Relaxed structures from a DFT study of Sc on Ta's site in Ta2O5 (C2/c)

They can include metastable forms and reference structures, such as a clean host or a free molecule. Learned potentials proposed many of the starting structures, and made any amorphous part.

A periodic cell (O50ScTa19, charge -2), relaxed in HSE06:
70
Lattice="6.4114 -7.3006 0.0282 -7.7548 -2.4335 5.341 -5.068 -7.3006 -5.3974" pbc="T T T"
Ta -0.72 -13.432 -4.128
O -5.493 -6.872 -4.055
Ta -3.626 -10.99 -3.942
Sc -3.631 -6.113 -3.944
O -1.797 -14.946 -3.367
O -1.783 -10.075 -3.388
O 2.082 -11.842 -2.792
O -4.281 -9.465 -2.827
O -0.772 -12.432 -2.565
O -7.182 -9.986 -2.602
O -0.782 -7.562 -2.573
O -3.272 -11.816 -2.036
O 3.134 -9.375 -1.992
O -3.265 -6.974 -1.939
Ta -1.46 -10.979 -1.452
Ta -7.85 -8.496 -1.466
Ta -1.477 -6.064 -1.453
O -6.091 -12.649 -1.397
O -6.071 -7.822 -1.354
Ta 2.091 -10.93 -1.273
O 0.31 -10.243 -1.334
Ta -4.283 -8.491 -1.28
O 0.329 -5.404 -1.332
Ta -4.353 -13.455 -1.233
Ta 2.103 -6.062 -1.236
O -2.421 -14.251 -0.688
O -8.841 -11.851 -0.747
O -2.456 -9.396 -0.685
O 3.95 -6.957 -0.671
O -2.461 -4.518 -0.685
O -4.965 -14.864 -0.271
O -4.945 -9.986 -0.132
O 1.466 -7.585 -0.135
O -4.955 -5.118 -0.131
O 1.455 -2.715 -0.112
O -7.864 -14.341 0.086
O -1.45 -11.895 0.127
O -7.838 -9.468 0.08
O -1.446 -7.029 0.123
O -1.461 -2.172 0.102
O -10.288 -10.159 0.571
O -3.952 -12.498 0.665
O -3.958 -7.636 0.683
O 2.423 -5.205 0.668
O -3.949 -2.759 0.694
Ta -8.562 -10.954 1.209
Ta -2.112 -8.528 1.227
Ta -8.541 -6.108 1.229
Ta -2.133 -3.656 1.243
O -6.746 -11.635 1.287
O -6.746 -6.766 1.321
O -0.348 -4.33 1.334
Ta -4.984 -10.964 1.411
O -0.335 -9.207 1.351
Ta 1.444 -8.51 1.45
Ta -4.975 -6.08 1.421
O -3.125 -10.06 1.998
O -9.472 -7.603 2.013
O -3.118 -5.207 1.987
O -5.63 -9.471 2.544
O 0.795 -7.005 2.518
O -5.603 -4.616 2.567
O -2.122 -7.562 2.788
O -8.527 -5.098 2.765
O -4.624 -6.972 3.345
O -4.619 -2.094 3.346
Ta -2.786 -10.928 3.927
Ta -2.773 -6.077 3.931
O -1.002 -10.257 4.025
Ta -5.637 -3.625 4.143

A periodic cell (O50ScTa19), relaxed in DD-RSH-CAM:
70
Lattice="6.4114 -7.3006 0.0282 -7.7548 -2.4335 5.341 -5.068 -7.3006 -5.3974" pbc="T T T"
Ta -0.777 -13.427 -4.157
O -5.553 -6.867 -4.052
Sc -3.682 -6.314 -4.015
Ta -3.609 -10.966 -3.942
O -1.753 -10.046 -3.373
O -1.828 -14.943 -3.347
O 2.847 -11.833 -2.858
O -4.262 -9.466 -2.824
O -0.87 -7.42 -2.706
O -0.774 -12.446 -2.583
O -7.208 -9.97 -2.607
O -3.203 -11.8 -2.041
O 3.134 -9.366 -1.973
O -3.294 -7.004 -1.927
Ta -1.46 -10.951 -1.557
O 0.446 -10.408 -1.481
Ta -7.851 -8.474 -1.489
O -6.121 -12.679 -1.388
O -6.076 -7.849 -1.358
Ta -1.526 -6.138 -1.368
O 0.274 -5.446 -1.367
Ta -4.297 -8.526 -1.258
Ta -4.397 -13.455 -1.165
Ta 2.053 -6.056 -1.227
Ta 2.203 -10.882 -1.092
O -8.847 -11.86 -0.746
O -2.422 -9.406 -0.692
O 3.925 -6.976 -0.665
O -2.441 -14.26 -0.612
O -2.427 -4.556 -0.582
O -4.986 -14.867 -0.239
O -4.908 -5.171 -0.184
O -4.931 -9.989 -0.104
O 1.453 -7.569 -0.108
O 1.474 -2.727 -0.116
O -7.842 -9.475 0.04
O -7.897 -14.351 0.079
O -1.398 -11.796 0.135
O -1.481 -2.206 0.117
O -1.438 -7.071 0.157
O -10.29 -10.184 0.509
O -3.944 -12.455 0.623
O -3.966 -2.779 0.608
O -3.949 -7.659 0.681
O 2.404 -5.197 0.651
Ta -8.536 -10.925 1.138
Ta -8.485 -5.887 1.121
O -6.747 -11.622 1.307
Ta -2.14 -8.586 1.257
O -6.779 -6.73 1.296
Ta -2.071 -3.694 1.289
O -0.346 -9.205 1.358
Ta -4.976 -6.111 1.402
O -0.316 -4.34 1.386
Ta -5.002 -10.933 1.453
Ta 1.392 -8.439 1.507
O -3.132 -10.077 2.027
O -3.13 -5.209 1.994
O -9.956 -7.366 2.197
O -5.598 -4.635 2.514
O -5.644 -9.47 2.555
O 0.779 -6.991 2.552
O -2.146 -7.581 2.784
O -8.552 -5.08 2.754
O -4.655 -6.985 3.321
O -4.633 -2.107 3.315
Ta -2.801 -6.107 3.915
Ta -2.791 -10.932 3.97
O -0.997 -10.298 4.049
Ta -5.632 -3.665 4.086

A periodic cell (O50ScTa19, charge -1, net moment 1 μB), relaxed in DD-RSH-CAM:
70
Lattice="6.4114 -7.3006 0.0282 -7.7548 -2.4335 5.341 -5.068 -7.3006 -5.3974" pbc="T T T"
Ta -0.734 -13.427 -4.127
Ta -3.615 -10.938 -3.978
O -5.497 -6.833 -4.047
Sc -3.622 -6.195 -3.811
O -1.784 -10.06 -3.38
O -1.8 -14.934 -3.347
O 2.095 -11.861 -2.777
O -4.259 -9.457 -2.809
O -0.804 -12.406 -2.58
O -7.203 -9.985 -2.601
O -0.804 -7.55 -2.59
O -3.279 -11.791 -2.05
O 3.143 -9.391 -1.996
O -3.266 -6.992 -1.912
Ta -1.407 -10.944 -1.451
Ta -7.844 -8.521 -1.483
Ta -1.452 -6.079 -1.438
Ta -4.243 -13.307 -1.328
O -6.052 -12.775 -1.335
Ta 2.127 -10.951 -1.262
O 0.343 -10.256 -1.31
O -6.077 -7.849 -1.347
O 0.34 -5.425 -1.323
Ta -4.287 -8.518 -1.243
Ta 2.113 -6.069 -1.222
O -2.549 -14.309 -0.667
O -8.837 -11.861 -0.735
O -2.451 -9.406 -0.67
O -2.449 -4.53 -0.664
O 3.952 -6.965 -0.65
O -4.908 -14.912 -0.261
O -4.934 -9.999 -0.114
O 1.483 -7.565 -0.106
O -4.933 -5.116 -0.116
O 1.455 -2.694 -0.132
O -7.866 -14.358 0.077
O -1.486 -11.938 0.068
O -7.852 -9.474 0.064
O -1.452 -7.041 0.125
O -1.472 -2.182 0.092
O -10.289 -10.151 0.555
O -3.963 -12.503 0.655
O -3.958 -7.637 0.688
O 2.419 -5.174 0.665
O -3.94 -2.75 0.696
Ta -8.556 -10.948 1.197
Ta -2.117 -8.525 1.238
Ta -8.567 -6.107 1.238
Ta -2.129 -3.662 1.239
O -6.745 -11.607 1.302
O -6.759 -6.729 1.306
Ta -4.98 -10.966 1.437
O -0.331 -9.177 1.357
Ta 1.453 -8.525 1.449
Ta -4.98 -6.079 1.425
O -0.336 -4.288 1.361
O -3.126 -10.058 2.011
O -9.485 -7.603 2.038
O -3.103 -5.201 2.001
O 0.814 -6.993 2.54
O -5.614 -9.482 2.571
O -5.583 -4.624 2.573
O -8.541 -5.09 2.747
O -2.131 -7.564 2.789
O -4.614 -6.975 3.349
O -4.629 -2.091 3.332
Ta -2.788 -10.929 3.928
Ta -2.797 -6.098 3.93
O -1.002 -10.28 4.022
Ta -5.634 -3.613 4.124

A periodic cell (O50ScTa19, charge -2), relaxed in DD-RSH-CAM:
70
Lattice="6.4114 -7.3006 0.0282 -7.7548 -2.4335 5.341 -5.068 -7.3006 -5.3974" pbc="T T T"
Ta -0.732 -13.428 -4.136
O -5.501 -6.837 -4.055
Ta -3.625 -10.985 -3.934
Sc -3.624 -6.113 -3.931
O -1.796 -14.941 -3.359
O -1.783 -10.063 -3.385
O 2.098 -11.854 -2.766
O -4.267 -9.468 -2.809
O -0.787 -12.42 -2.586
O -7.195 -9.977 -2.62
O -0.8 -7.551 -2.597
O -3.268 -11.813 -2.049
O 3.135 -9.384 -2
O -3.265 -6.983 -1.944
Ta -1.467 -10.983 -1.462
Ta -7.851 -8.501 -1.473
Ta -1.479 -6.07 -1.458
O -6.096 -12.682 -1.396
O -6.069 -7.853 -1.356
Ta 2.093 -10.931 -1.261
O 0.31 -10.273 -1.334
Ta -4.278 -8.497 -1.269
O 0.328 -5.437 -1.335
Ta -4.351 -13.456 -1.225
Ta 2.105 -6.067 -1.229
O -2.42 -14.264 -0.678
O -8.84 -11.86 -0.74
O -2.455 -9.399 -0.679
O 3.95 -6.966 -0.664
O -2.459 -4.529 -0.679
O -4.949 -14.856 -0.256
O -4.929 -9.978 -0.112
O 1.481 -7.575 -0.114
O -4.941 -5.109 -0.113
O 1.469 -2.704 -0.094
O -7.882 -14.351 0.066
O -1.467 -11.903 0.104
O -7.85 -9.479 0.06
O -1.459 -7.038 0.106
O -1.477 -2.18 0.083
O -10.28 -10.159 0.558
O -3.954 -12.495 0.66
O -3.956 -7.626 0.676
O 2.412 -5.193 0.656
O -3.947 -2.751 0.692
Ta -8.561 -10.955 1.2
Ta -2.115 -8.524 1.22
Ta -8.542 -6.1 1.221
Ta -2.139 -3.651 1.237
O -6.74 -11.607 1.29
O -6.746 -6.734 1.32
O -0.35 -4.296 1.335
Ta -4.978 -10.958 1.419
O -0.336 -9.176 1.352
Ta -4.97 -6.077 1.428
Ta 1.449 -8.506 1.459
O -3.122 -10.051 2.005
O -9.468 -7.591 2.02
O -3.118 -5.199 1.992
O 0.81 -7.016 2.539
O -5.616 -9.482 2.564
O -5.588 -4.627 2.581
O -8.541 -5.087 2.746
O -2.137 -7.553 2.77
O -4.627 -6.982 3.338
O -4.62 -2.101 3.343
Ta -2.791 -10.932 3.918
Ta -2.781 -6.081 3.923
O -1.002 -10.288 4.029
Ta -5.635 -3.634 4.144
